Relaxed surfaces of TeO2 (Pbca)

Miller indices refer to the conventional cell with roughly a = 5.7 Å, b = 5.3 Å, c = 12.2 Å. A slab's termination, or an adsorbate's site, needn't be the most stable one. Unless it was free, the lattice is the bulk crystal's, which may come from another functional.

A (102) slab (48 O and 24 Te atoms), relaxed in r2SCAN+rVV10:
72
Lattice="5.1012 0 0 0 16.5685 0 0 0 26.4132" pbc="T T F"
O 1.382 7.262 7.027
O 1.169 15.546 7.027
Te 1.243 5.735 8.01
Te 1.307 14.02 8.01
Te 1.379 1.142 8.065
Te 1.172 9.426 8.065
O 3.248 0.132 8.336
O 4.404 8.416 8.336
O 4.906 2.421 8.401
O 2.746 10.705 8.401
O 2.295 2.72 8.822
O 2.961 5.888 8.843
O 0.255 11.004 8.822
O 4.691 14.172 8.843
O 0.695 0.204 9.577
O 0.289 6.18 9.606
O 1.856 8.489 9.577
O 2.261 14.464 9.606
Te 3.751 7.474 9.804
Te 3.9 15.758 9.804
Te 3.88 2.917 9.917
Te 3.772 11.201 9.917
O 3.461 1.343 10.876
O 4.191 9.627 10.876
O 0.884 2.877 11.309
O 1.667 11.161 11.309
Te 1.327 1.323 12.226
Te 1.224 9.608 12.226
Te 1.356 5.18 12.376
Te 1.194 13.464 12.376
O 3.32 4.036 12.518
O 4.332 12.321 12.518
O 4.923 6.451 12.656
O 2.729 14.735 12.656
O 2.343 6.753 13.003
O 0.208 15.037 13.003
O 4.893 1.531 13.41
O 2.759 9.816 13.41
O 2.372 1.834 13.757
O 0.178 10.118 13.757
O 0.77 4.248 13.895
O 1.781 12.532 13.895
Te 3.907 3.104 14.037
Te 3.745 11.389 14.037
Te 3.877 6.961 14.187
Te 3.774 15.245 14.187
O 3.434 5.407 15.104
O 4.218 13.691 15.104
O 0.91 6.941 15.537
O 1.64 15.225 15.537
Te 1.329 5.368 16.496
Te 1.221 13.652 16.496
Te 1.201 0.81 16.609
Te 1.35 9.094 16.609
O 2.84 2.104 16.807
O 3.246 8.08 16.836
O 4.812 10.389 16.807
O 4.406 16.364 16.836
O 0.41 2.396 17.57
O 4.846 5.565 17.591
O 2.14 10.68 17.57
O 2.806 13.849 17.591
O 2.355 5.863 18.012
O 0.195 14.147 18.012
O 0.697 8.152 18.077
O 1.854 16.437 18.077
Te 3.929 7.142 18.348
Te 3.722 15.426 18.348
Te 3.794 2.549 18.404
Te 3.858 10.833 18.404
O 3.932 1.022 19.386
O 3.72 9.307 19.386
